Relaxed structures: amorphous Fe78Ni12Ta10

A learned potential made each cell by melting and quenching, and DFT then relaxed it at 0 K.

A cell of the glass, with its volume free (Fe78Ni12Ta10), relaxed in r2SCAN:
100
Lattice="10.773 0 0 0 10.773 0 0 0 10.773" pbc="T T T"
Fe 6.808 1.186 0.092
Fe 0.155 3.297 0.241
Fe 7.974 9.72 0.222
Fe 1.483 8.92 0.258
Ta 6.235 3.831 0.398
Fe 3.532 4.476 0.455
Fe 9.124 5.035 0.609
Fe 2.39 2.312 0.722
Fe 3.198 7.025 0.733
Ta 0.877 5.886 0.874
Fe 7.483 6.63 0.862
Fe 9.794 7.721 1.011
Fe 3.808 9.374 1.139
Fe 8.591 2.827 1.228
Fe 5.836 8.239 1.176
Fe 4.395 1.266 1.387
Fe 10.38 10.078 1.547
Fe 1.952 0.102 1.614
Fe 5.219 5.815 1.692
Fe 6.121 10.56 1.905
Fe 8.468 0.67 2.021
Fe 0.053 1.754 2.242
Fe 1.604 3.867 2.346
Fe 6.606 2.154 2.52
Fe 8.011 9.039 2.457
Fe 4.463 3.52 2.575
Fe 9.994 4.166 2.672
Ta 1.754 8.262 2.733
Fe 7.324 4.568 2.82
Fe 2.916 5.693 2.789
Ni 8.962 6.398 2.943
Fe 4.209 7.686 3.077
Fe 2.523 1.891 3.227
Fe 6.651 7.114 3.221
Fe 3.587 10.391 3.25
Fe 10.119 8.428 3.434
Ni 0.57 6.014 3.781
Fe 5.658 9.358 3.827
Fe 5.059 5.475 4.022
Fe 1.227 10.603 3.965
Fe 9.687 10.721 4.028
Ni 7.314 0.233 4.143
Ta 4.943 1.333 4.357
Ta 8.725 2.394 4.542
Fe 0.713 3.382 4.651
Fe 6.172 3.473 4.685
Fe 7.817 8.649 4.743
Fe 3.274 3.773 4.781
Fe 9.286 4.813 4.963
Ni 2.894 6.6 5.028
Ni 3.168 9.103 5.053
Fe 0.886 8.22 5.191
Fe 7.259 5.999 5.268
Fe 9.528 7.137 5.383
Fe 2.597 1.367 5.574
Ta 5.2 7.616 5.665
Fe 0.167 1.534 6.157
Fe 6.115 10.056 6.215
Fe 8.775 10.466 6.215
Fe 6.839 1.488 6.34
Ni 4.83 4.898 6.258
Ta 0.869 5.819 6.41
Ni 1.212 10.191 6.382
Fe 4.579 2.534 6.894
Fe 10.117 3.742 6.868
Fe 2.021 3.494 6.974
Ta 7.278 3.996 6.966
Fe 7.641 8.136 6.978
Fe 2.255 8.007 7.13
Fe 3.683 10.043 7.204
Fe 8.962 5.951 7.459
Ta 10.154 8.404 7.528
Fe 8.83 1.798 7.573
Ni 6.331 6.289 7.636
Fe 3.86 6.449 7.635
Fe 2.335 1.188 8.014
Fe 10.409 0.139 8.142
Fe 5.473 8.629 8.13
Fe 5.32 0.636 8.291
Fe 7.762 10.364 8.519
Fe 0.233 2.393 8.636
Fe 4.864 4.257 8.673
Fe 1.578 9.697 8.732
Fe 6.835 2.452 8.858
Fe 0.421 4.841 8.988
Fe 9.011 3.626 9.274
Fe 1.075 7.301 9.308
Ni 2.343 3.221 9.376
Fe 7.421 5.267 9.447
Ni 2.685 5.615 9.365
Fe 7.639 7.888 9.383
Fe 3.446 8.355 9.454
Ni 9.621 6.573 9.676
Ni 4.518 2.212 9.859
Fe 10.06 9.284 9.907
Ta 5.271 6.559 9.968
Fe 3.245 0.134 10.11
Fe 5.575 9.875 10.16
Fe 0.831 0.681 10.347
Fe 9.235 1.113 10.26

A cell of the glass, with its volume free (Fe78Ni12Ta10), relaxed in r2SCAN:
100
Lattice="10.7595 0 0 0 10.7595 0 0 0 10.7595" pbc="T T T"
Fe 3.119 3.995 0
Fe 2.328 6.358 0.167
Fe 3.248 10.674 0.274
Fe 7.904 5.455 0.423
Fe 1.699 8.63 0.544
Ni 5.661 4.53 0.632
Ta 10.485 6.33 0.723
Fe 8.375 8.028 0.812
Ni 0.548 2.813 0.898
Fe 6.611 9.878 1.101
Ta 4.257 8.513 1.199
Fe 8.891 10.374 1.234
Ta 0.74 0.087 1.438
Ta 7.083 2.469 1.461
Fe 4.961 0.686 1.757
Fe 9.376 1.756 1.835
Fe 6.218 7.016 1.905
Fe 2.577 1.696 1.962
Fe 1.633 4.531 2.045
Fe 3.942 5.85 1.992
Fe 9.514 4.264 2.193
Ta 4.361 3.34 2.289
Fe 10.363 8.505 2.337
Fe 2.04 7.337 2.389
Fe 8.546 6.598 2.616
Ni 2.88 9.9 2.779
Fe 6.896 4.696 2.859
Fe 7.841 8.934 3.074
Fe 0.433 2.163 3.219
Fe 7.356 0.622 3.28
Fe 0.099 6.284 3.295
Fe 5.577 9.582 3.442
Fe 9.893 10.604 3.656
Ni 4.041 1.109 3.925
Fe 6.012 2.535 4.015
Fe 8.58 2.871 3.98
Ni 2.428 5.626 4.042
Fe 4.228 7.557 3.963
Fe 2.708 3.159 4.284
Fe 0.186 4.069 4.334
Fe 6.646 6.749 4.348
Fe 4.713 5.057 4.363
Fe 8.899 5.367 4.56
Ta 1.601 0.545 4.661
Ta 1.558 8.306 4.672
Ta 9.277 7.916 4.87
Fe 3.784 9.723 5.07
Fe 6.893 4.376 5.288
Fe 8.108 10.422 5.355
Fe 5.658 0.523 5.564
Fe 0.691 5.945 5.557
Fe 9.977 1.637 5.659
Fe 6.219 8.676 5.717
Fe 10.581 9.852 5.91
Fe 7.471 2.01 6.079
Fe 4.823 3.169 6.114
Fe 1.235 2.968 6.154
Ni 3.011 4.88 6.315
Fe 3.367 1.219 6.421
Fe 9.369 3.969 6.446
Ni 3.836 7.678 6.47
Fe 5.258 5.841 6.807
Fe 7.67 6.306 6.756
Fe 2.226 9.692 6.947
Fe 9.945 6.724 7.207
Ni 1.585 7.393 7.175
Fe 8.374 8.715 7.168
Fe 4.666 9.938 7.325
Ni 6.918 3.982 7.49
Fe 1.004 0.895 7.55
Ni 0.787 4.916 7.635
Fe 6.934 10.599 7.598
Fe 9.282 0.319 7.662
Fe 5.551 1.766 8.049
Fe 6.135 8.074 8.076
Fe 2.702 3.062 8.173
Fe 10.552 9.087 8.161
Fe 8.415 2.37 8.307
Ni 10.707 2.79 8.35
Fe 2.801 5.684 8.546
Fe 3.364 0.602 8.711
Fe 4.775 4.081 8.709
Fe 9.192 4.911 8.847
Ni 6.798 5.796 8.971
Ta 3.302 8.473 9.113
Fe 0.642 7.004 9.239
Fe 8.719 7.27 9.241
Fe 1.359 10.183 9.515
Fe 8.103 9.604 9.552
Fe 5.418 10.248 9.706
Fe 6.936 3.462 9.79
Fe 0.852 4.404 9.925
Fe 10.051 0.813 9.987
Fe 7.384 1.045 10.052
Fe 1.837 1.805 10.113
Ta 4.697 6.292 10.122
Fe 6.442 7.973 10.371
Fe 4.671 2.085 10.456
Fe 10.286 8.954 10.529
Fe 9.215 3.233 10.593

A cell of the glass, with its volume free (Fe78Ni12Ta10), relaxed in r2SCAN:
100
Lattice="10.7779 0 0 0 10.7779 0 0 0 10.7779" pbc="T T T"
Fe 1.559 0.427 0.005
Fe 6.335 4.38 0.094
Fe 8.342 10.329 0.267
Fe 7.503 1.849 0.677
Fe 5.168 2.075 0.841
Ni 9.011 3.942 0.914
Fe 2.811 2.258 1.005
Fe 6.848 8.676 1.038
Fe 3.702 10.63 0.963
Fe 0.102 6.717 1.119
Fe 1.703 4.637 1.231
Fe 0.495 2.51 1.405
Fe 4.227 4.322 1.574
Fe 2.861 6.791 1.579
Ni 1.547 9.149 1.555
Fe 10.43 0.186 1.681
Ta 8.066 6.229 1.682
Fe 5.437 6.529 1.806
Fe 9.391 8.592 1.951
Fe 5.906 10.728 2.099
Ni 6.799 3.803 2.171
Ni 4.209 8.725 2.281
Fe 9.037 2.111 2.586
Fe 1.989 0.442 2.736
Fe 8.184 10.521 2.834
Fe 4.218 1.625 2.952
Fe 10.41 4.209 3.039
Fe 2.308 3.281 3.181
Fe 6.637 8.473 3.41
Fe 1.128 5.868 3.548
Fe 6.838 1.871 3.629
Fe 3.498 5.505 3.641
Fe 9.739 6.923 3.712
Fe 0.318 1.729 3.774
Fe 5.115 3.729 3.763
Ta 1.993 8.209 3.754
Fe 10.611 9.785 3.859
Fe 6.165 6.091 4.091
Ta 8.003 4.389 4.22
Fe 4.421 7.574 4.319
Ta 4.163 10.207 4.469
Fe 6.586 10.653 4.849
Ni 2.573 1.661 4.915
Fe 8.623 8.936 4.917
Ni 8.963 0.678 4.955
Fe 9.585 2.889 5.286
Fe 1.22 3.763 5.324
Fe 4.83 1.791 5.4
Fe 1.621 10.152 5.384
Fe 10.257 5.253 5.507
Ni 3.547 3.943 5.648
Fe 2.378 6.212 5.716
Fe 8.188 6.625 5.656
Fe 5.971 4.317 5.921
Ta 0.32 7.631 6.092
Fe 0.565 1.408 6.151
Ta 6.228 8.459 6.162
Fe 4.699 6.279 6.296
Fe 3.337 8.645 6.415
Ta 7.094 2.069 6.524
Ni 10.26 10.062 6.467
Fe 8.23 4.289 6.857
Fe 7.864 10.34 6.939
Fe 3.072 0.417 7.007
Fe 8.927 8.211 7.41
Fe 5.418 0.036 7.473
Fe 9.351 1.391 7.458
Ni 4.572 2.653 7.521
Fe 2.265 2.767 7.458
Fe 10.586 3.329 7.66
Fe 1.09 5.232 7.691
Ni 9.612 5.909 7.78
Fe 3.426 4.932 7.931
Fe 7.225 6.714 7.885
Fe 2.485 7.18 8.051
Fe 1.258 9.253 8.075
Fe 0.999 0.811 8.417
Ta 5.917 4.733 8.418
Fe 4.853 7.558 8.402
Fe 9.5 9.997 8.793
Fe 3.62 9.717 8.919
Ni 7.577 0.738 9.002
Fe 6.895 9.009 8.979
Ta 8.244 3.279 9.158
Fe 0.121 7.28 9.174
Fe 5.878 2.23 9.359
Fe 3.519 1.301 9.45
Fe 1.506 2.969 9.767
Fe 8.454 5.662 9.856
Fe 3.879 3.66 9.96
Fe 10.553 4.569 9.967
Ni 1.87 5.717 9.967
Ta 9.975 1.48 10.191
Fe 4.157 6.021 10.335
Fe 6.461 6.803 10.256
Fe 8.771 7.937 10.331
Fe 2.265 8.144 10.313
Fe 5.702 10.735 10.307
Fe 10.775 9.324 10.601
Fe 4.67 8.413 10.76
